Relaxed point defects in Hf2Al4C5 (R-3m)

Each is one defect in a periodic cell, named by the atoms that it adds and removes. Nearby atoms may have rearranged, and its site needn't be the most stable one. Unless it was free, the lattice is the bulk crystal's, which may come from another functional.

One interstitial H atom (Al28C35HHf14), relaxed in r2SCAN with the lattice free:
78
Lattice="8.2885 2.8656 -0.0078 9.9348 11.4952 -0.0131 -16.5687 -19.1648 13.6476" pbc="T T T"
C 4.982 2.871 -0.004
C 6.637 5.749 -0.009
C 9.952 5.745 -0.01
C 8.289 8.623 -0.01
C 11.61 8.618 -0.013
C 13.263 11.492 -0.016
Hf 3.326 1.917 1.334
Hf 6.638 1.909 1.325
Hf 4.981 4.791 1.332
Hf 8.294 4.798 1.314
Hf 6.633 7.668 1.327
Hf 9.951 7.662 1.326
Hf 11.614 10.529 1.308
C 0.019 -1.912 2.712
C 1.674 0.964 2.707
C 4.984 0.955 2.714
C 3.323 3.833 2.711
C 6.645 3.833 2.704
C 8.297 6.709 2.703
C 13.266 9.574 2.697
Al 0.044 0.022 3.535
Al -1.641 -2.872 3.63
Al 1.678 -2.88 3.627
Al 3.323 -0.004 3.624
Al 4.983 2.876 3.622
Al 9.95 5.742 3.616
Al 6.64 5.754 3.619
H 7.26 2.271 5.303
C 8.206 2.815 5.506
C -3.301 -5.709 5.57
C -1.645 -2.855 5.572
C 1.693 -2.916 5.566
C 3.278 -0.008 5.563
C 4.994 2.865 5.564
C 9.924 5.713 5.554
Al -6.621 -7.696 5.911
Al -1.643 -4.777 5.908
Al 3.32 -1.921 5.907
Al 1.626 0.942 5.924
Al 4.956 0.942 5.9
Al 0.063 -2.019 5.977
Al 6.573 3.928 5.968
Al -0.001 -5.759 7.75
Al 3.305 -0.009 7.747
Al -4.971 -8.642 7.767
Al -3.302 -5.715 7.789
Al -1.669 -2.876 7.763
Al 1.692 -2.91 7.781
Al 8.263 2.848 7.843
C -8.302 -10.55 8.064
C -6.625 -7.686 8.086
C -3.316 -7.653 8.076
C -1.641 -4.785 8.084
C 0.014 -1.938 8.071
C 3.321 -1.919 8.082
C 4.965 0.945 8.071
Al -4.967 -10.551 10.019
Al -8.28 -10.54 10.015
Al -6.627 -7.678 10.02
Al -3.324 -7.661 10.021
Al -1.647 -4.794 10.017
Al 0.004 -1.941 10.015
Al 3.317 -1.921 10.014
C -11.59 -14.375 10.933
C -9.94 -11.501 10.909
C -6.623 -11.501 10.926
C -4.966 -8.63 10.923
C -3.311 -5.752 10.922
C 0.006 -5.763 10.918
C 1.661 -2.887 10.914
Hf -13.246 -15.331 12.314
Hf -9.929 -15.338 12.312
Hf -8.276 -12.458 12.305
Hf -6.622 -9.586 12.304
Hf -3.304 -9.592 12.297
Hf -4.969 -6.71 12.303
Hf -1.651 -6.715 12.298
C -6.623 -7.667 13.633

One interstitial He atom (Al28C35HeHf14), relaxed in r2SCAN with the lattice free:
78
Lattice="-8.3082 -2.878 0 14.9547 -2.878 0 24.9245 -4.7967 13.6236" pbc="T T T"
Hf -3.329 -3.834 1.316
Hf 0.005 -3.836 1.316
Hf 3.329 -3.834 1.316
Hf 6.643 -3.834 1.316
Hf 9.969 -3.842 1.316
Hf 13.293 -3.837 1.321
Hf 1.661 -0.966 1.316
C 1.651 -4.791 2.687
C 4.984 -4.79 2.687
C 8.318 -4.791 2.687
C 11.626 -4.801 2.687
C 14.961 -4.799 2.687
C 3.323 -1.919 2.691
C 6.647 -1.93 2.687
Al 9.976 -5.756 3.608
Al 13.294 -5.822 3.603
Al 16.613 -5.751 3.608
Al 6.703 -5.723 3.603
Al 4.982 -2.884 3.608
Al 8.308 -2.878 3.61
Al 11.574 -2.846 3.603
He 13.293 -3.837 4.262
C 9.967 -5.759 5.546
C 16.62 -5.757 5.546
C 19.939 -5.752 5.546
C 8.308 -2.878 5.547
C 13.294 -5.77 5.552
C 6.658 -5.748 5.552
C 11.619 -2.872 5.552
Al 16.61 -7.671 5.892
Al 4.984 -4.785 5.895
Al 8.314 -4.793 5.892
Al 11.622 -4.804 5.895
Al 14.965 -4.801 5.895
Al 18.278 -4.797 5.881
Al 21.601 -4.804 5.892
Al 6.651 -5.753 7.719
Al 9.969 -5.759 7.729
Al 13.294 -5.761 7.719
Al 16.619 -5.756 7.729
Al 19.938 -5.754 7.729
Al 23.263 -5.756 7.732
Al 26.581 -5.754 7.719
C 16.613 -7.672 8.059
C 19.939 -7.675 8.052
C 23.266 -7.673 8.059
C 11.632 -4.797 8.052
C 14.955 -4.796 8.052
C 18.278 -4.797 8.057
C 21.601 -4.801 8.059
Al 16.616 -7.674 9.991
Al 19.94 -7.675 9.987
Al 23.264 -7.675 9.991
Al 26.587 -7.674 9.987
Al 14.954 -4.796 9.987
Al 18.278 -4.797 9.991
Al 21.601 -4.797 9.991
C 24.925 -8.634 10.902
C 28.248 -8.634 10.901
C 16.616 -5.755 10.902
C 19.939 -5.757 10.902
C 23.263 -5.756 10.905
C 26.586 -5.756 10.901
C 29.909 -5.756 10.901
Hf 29.91 -9.594 12.273
Hf 18.277 -6.716 12.274
Hf 21.601 -6.715 12.273
Hf 24.924 -6.716 12.273
Hf 28.248 -6.715 12.271
Hf 31.571 -6.715 12.274
Hf 34.895 -6.716 12.274
C 19.938 -7.676 13.606
C 23.262 -7.675 13.607
C 26.588 -7.676 13.606
C 29.909 -7.673 13.606
C 33.233 -7.675 13.606
C 36.556 -7.674 13.607
C 24.925 -4.797 13.607

One interstitial O atom (Al28C35Hf14O), relaxed in r2SCAN with the lattice free:
78
Lattice="-1.6677 -8.6476 -0.0158 6.6567 -5.7624 0.0067 -8.2848 24.0358 13.6747" pbc="T T T"
C 3.34 -11.527 0.002
C -1.652 -8.636 -0.012
C 1.668 -8.637 0
C 0.026 -5.781 -0.007
C 3.336 -5.738 0.008
Hf 3.342 -9.6 1.347
Hf -1.655 -6.727 1.316
Hf 1.676 -6.719 1.324
Hf 0.026 -3.834 1.336
Hf 3.344 -3.829 1.323
Hf 1.686 -0.95 1.329
Hf 5.015 -6.711 1.351
C 3.341 -7.683 2.702
C -1.647 -4.797 2.688
C 1.673 -4.801 2.7
C 0.011 -1.918 2.699
C 3.344 -1.909 2.702
C -1.651 0.96 2.704
C 1.674 0.965 2.72
Al -1.654 -2.881 3.611
Al 1.68 -2.881 3.612
Al -3.32 0.004 3.608
Al 0.013 0.004 3.627
Al 3.33 0.013 3.631
Al -1.651 2.885 3.613
Al 1.676 2.877 3.628
C 1.685 -2.885 5.54
C -3.327 -0.004 5.54
C -1.654 2.896 5.541
C 0.002 -0.002 5.562
C 1.673 2.877 5.568
C -3.327 5.773 5.564
C 0.007 5.762 5.555
Al 0.013 -1.933 5.883
Al -1.665 0.972 5.883
Al 1.66 0.957 5.89
Al 0.014 3.84 5.878
Al -3.318 3.852 5.872
Al -1.657 6.724 5.876
Al -3.324 9.604 5.878
Al -0.014 -0.012 7.735
Al -1.658 2.904 7.701
Al -3.326 5.77 7.737
Al -0.004 5.752 7.702
Al -4.99 8.64 7.735
Al -1.67 8.639 7.704
Al -3.298 11.518 7.707
C -0.019 9.633 8.015
C -4.976 12.45 8.004
C -3.322 3.85 8.062
C 0.007 3.84 8.074
C -5.005 6.714 8.118
C -1.653 6.726 8.079
C -3.324 9.601 8.076
Al -0.19 9.682 9.92
Al -5.017 12.275 9.906
Al -1.627 6.728 10.024
Al -6.651 9.569 10.01
Al -3.32 9.632 10.022
Al -1.651 12.522 10.019
Al -4.852 6.801 10.054
O -5.724 13.974 10.257
C -6.631 11.48 10.944
C -3.318 11.572 10.92
C -6.636 17.275 10.922
C -4.941 8.691 10.957
C -1.683 8.684 10.953
C -1.581 14.436 10.968
C -4.762 14.547 11.165
Hf -4.957 10.598 12.319
Hf -6.572 13.499 12.325
Hf -8.268 16.355 12.324
Hf -1.586 16.38 12.349
Hf -6.597 19.239 12.315
Hf -3.234 13.471 12.367
Hf -4.915 16.388 12.375
C -3.27 15.4 13.669
C -6.592 21.169 13.669

One interstitial B atom (Al28BC35Hf14), relaxed in r2SCAN with the lattice free:
78
Lattice="-8.2771 -2.8673 0 14.8987 -2.8673 0 24.8312 -4.7788 13.6762" pbc="T T T"
Hf 0.013 -3.827 1.293
Hf 3.322 -3.816 1.286
Hf 6.621 -3.814 1.293
Hf 9.928 -3.833 1.293
Hf 13.246 -3.825 1.257
Hf 1.661 -0.97 1.286
Hf 4.956 -0.954 1.286
C 4.972 -4.766 2.682
C 8.264 -4.782 2.725
C 11.576 -4.786 2.682
C 14.913 -4.79 2.682
C 3.313 -1.913 2.71
C 6.631 -1.899 2.725
C 9.945 -1.926 2.725
Al 13.242 -5.716 3.497
Al 11.61 -2.876 3.497
Al 14.886 -2.882 3.497
Al 16.572 -5.756 3.599
Al 9.911 -5.74 3.599
Al 8.28 -2.869 3.609
Al 4.978 -2.846 3.599
B 13.246 -3.825 5.398
C 13.237 -5.446 5.488
C 11.846 -3.006 5.488
C 14.654 -3.022 5.488
C 16.633 -5.845 5.566
C 9.803 -5.748 5.566
C 19.923 -5.616 5.566
C 8.28 -2.869 5.573
Al 24.932 -4.886 5.927
Al 8.139 -4.813 5.927
Al 18.212 -4.781 5.923
Al 21.565 -4.642 5.927
Al 11.419 -4.866 6.044
Al 15.061 -4.886 6.044
Al 4.98 -4.59 6.044
Al 23.178 -5.736 7.731
Al 9.847 -5.759 7.835
Al 16.62 -5.801 7.835
Al 19.892 -5.649 7.835
Al 26.523 -5.755 8.027
Al 13.245 -5.698 8.028
Al 14.868 -2.889 8.028
C 19.869 -7.597 8.1
C 23.118 -7.641 8.07
C 11.545 -4.805 8.1
C 14.945 -4.807 8.1
C 18.212 -4.781 8.112
C 24.858 -4.836 8.07
C 21.559 -4.731 8.07
Al 23.176 -7.624 10.046
Al 21.544 -4.79 10.046
Al 24.815 -4.794 10.046
Al 26.448 -7.674 10.072
Al 19.865 -7.599 10.072
Al 14.944 -4.803 10.072
Al 18.212 -4.781 10.058
C 24.818 -8.604 10.91
C 28.147 -8.602 10.863
C 16.565 -5.75 10.91
C 19.875 -5.723 10.91
C 23.178 -5.736 10.907
C 26.489 -5.739 10.863
C 29.798 -5.735 10.863
Hf 29.803 -9.56 12.328
Hf 18.205 -6.69 12.332
Hf 21.522 -6.689 12.328
Hf 24.831 -6.694 12.328
Hf 28.145 -6.692 12.314
Hf 31.46 -6.687 12.332
Hf 34.768 -6.699 12.332
C 19.865 -7.651 13.637
C 23.179 -7.649 13.637
C 26.494 -7.649 13.637
C 29.798 -7.644 13.637
C 33.111 -7.648 13.645
C 36.421 -7.648 13.637
C 24.834 -4.78 13.637

One interstitial Cl atom (Al28C35ClHf14), relaxed in r2SCAN with the lattice free:
78
Lattice="-1.6346 -8.6366 0.0008 9.9784 11.4827 0.004 -16.6221 -19.1413 13.7066" pbc="T T T"
Hf -1.636 -6.715 1.33
Hf 0.026 -3.836 1.299
Hf 1.648 -0.967 1.289
Hf 4.99 -0.968 1.266
Hf 3.297 1.941 1.257
Hf 6.655 1.922 1.27
Hf 5.006 4.809 1.282
C 4.799 1.063 2.449
C -3.334 -7.676 2.705
C -1.555 -4.859 2.717
C 1.682 -4.758 2.691
C 0.108 -1.949 2.712
C 3.411 -1.9 2.7
C 1.618 0.919 2.682
Al -1.674 -8.675 3.637
Al 0.064 -5.887 3.614
Al -3.26 -5.715 3.638
Al 1.816 -2.835 3.604
Al 3.168 -0.038 3.625
Al 4.931 3.055 3.634
Cl -4.291 -10.905 3.87
Al -0.809 -3.36 3.968
C -6.66 -11.472 5.58
C -5.003 -8.602 5.587
C -1.652 -8.612 5.591
C -3.333 -5.733 5.589
C 0.016 -5.735 5.561
C 1.671 -2.874 5.557
C -1.542 -2.928 5.764
Al -8.295 -16.275 5.948
Al -6.627 -13.401 5.928
Al -3.323 -7.659 5.928
Al 1.653 0.973 5.949
Al -4.965 -10.537 6.026
Al -1.666 -4.855 6.049
Al 0.065 -1.858 6.047
Al -9.949 -17.233 7.837
Al -8.289 -14.359 7.831
Al -6.657 -11.484 7.787
Al -4.992 -8.6 7.791
Al -1.651 -8.594 7.821
Al -3.348 -5.746 7.815
Al -1.626 -2.88 7.833
C -8.291 -16.276 8.121
C -9.941 -13.369 8.143
C -6.629 -13.402 8.113
C -8.312 -10.511 8.113
C -4.963 -10.54 8.109
C -3.325 -7.661 8.119
C -1.656 -4.818 8.145
Al -4.973 -10.53 10.049
Al -11.636 -16.276 10.066
Al -8.287 -16.282 10.062
Al -9.964 -13.379 10.069
Al -6.632 -13.398 10.058
Al -8.312 -10.52 10.056
Al -3.321 -7.658 10.056
C -11.614 -20.102 10.966
C -13.303 -17.222 10.963
C -9.953 -17.236 10.968
C -8.294 -14.36 10.973
C -11.635 -14.345 10.953
C -6.637 -11.484 10.964
C -4.982 -8.613 10.962
Hf -14.935 -23.93 12.33
Hf -13.289 -21.056 12.333
Hf -14.965 -18.173 12.33
Hf -11.622 -18.189 12.325
Hf -9.963 -15.312 12.335
Hf -6.645 -9.572 12.34
Hf -8.301 -12.44 12.352
C -16.623 -24.886 13.664
C -14.938 -22.019 13.664
C -13.292 -19.149 13.657
C -8.295 -16.298 13.69
C -11.623 -16.25 13.657
C -9.969 -13.382 13.686
C -8.311 -10.516 13.685

One interstitial Zn atom (Al28C35Hf14Zn), relaxed in r2SCAN with the lattice free:
78
Lattice="-8.3166 -2.8818 0.0061 6.6527 -5.7621 -0.0096 24.9361 -4.7926 13.6347" pbc="T T T"
Hf 3.34 -3.838 1.249
Hf -1.667 -6.71 1.297
Hf 1.659 -6.699 1.251
Hf 4.998 -6.71 1.283
Hf -3.306 -3.836 1.264
Hf -0.01 -3.843 1.262
Hf 1.654 -0.941 1.354
C 4.886 -4.728 2.621
C 6.678 -7.744 2.672
C 3.397 -7.645 2.658
C 1.66 -4.85 2.652
C -1.672 -4.804 2.688
C 8.384 -4.771 2.672
C 3.31 -1.886 2.712
Zn 6.438 -5.624 3.502
Al 10.152 -5.644 3.471
Al 1.661 -3.065 3.478
Al 5.014 -8.644 3.587
Al 3.322 -5.742 3.575
Al 4.967 -2.854 3.588
Al 8.31 -2.883 3.585
Al 8.245 -6.667 4.677
C 8.292 -8.501 5.438
C 9.858 -5.792 5.439
C 11.669 -8.682 5.537
C 13.207 -5.757 5.538
C 3.307 -5.738 5.534
C 8.329 -2.78 5.543
C 6.735 -5.795 5.56
Al 13.286 -7.665 5.884
Al 16.639 -7.591 5.878
Al 5.018 -4.833 5.887
Al 11.557 -4.79 5.882
Al 6.501 -7.741 6.032
Al 10.078 -7.729 6.001
Al 8.31 -4.623 6.034
Al 18.283 -8.618 7.699
Al 11.671 -8.673 7.777
Al 14.969 -8.549 7.789
Al 6.654 -5.751 7.826
Al 13.221 -5.765 7.791
Al 9.944 -5.748 7.891
Al 16.616 -5.716 7.882
C 19.956 -7.698 8.041
C 16.644 -7.626 8.037
C 11.586 -4.772 8.042
C 14.956 -10.504 8.062
C 9.989 -7.674 8.056
C 13.285 -7.665 8.073
C 14.923 -4.8 8.064
Al 14.948 -10.519 10.015
Al 18.275 -10.523 9.995
Al 13.288 -7.664 10.011
Al 16.636 -7.664 9.999
Al 19.94 -7.675 9.993
Al 14.926 -4.784 10.018
Al 18.306 -4.795 10.013
C 24.933 -8.621 10.844
C 19.936 -11.501 10.868
C 14.962 -8.615 10.88
C 18.281 -8.62 10.885
C 21.609 -8.623 10.857
C 16.619 -5.74 10.859
C 19.945 -5.749 10.874
Hf 21.613 -12.468 12.262
Hf 19.936 -9.576 12.287
Hf 23.27 -9.587 12.258
Hf 26.601 -9.575 12.257
Hf 18.285 -6.71 12.285
Hf 21.606 -6.701 12.273
Hf 24.94 -6.696 12.28
C 21.609 -10.536 13.587
C 24.934 -10.548 13.582
C 28.265 -10.54 13.572
C 16.623 -7.66 13.616
C 19.955 -7.665 13.594
C 23.273 -7.667 13.59
C 26.591 -7.662 13.582
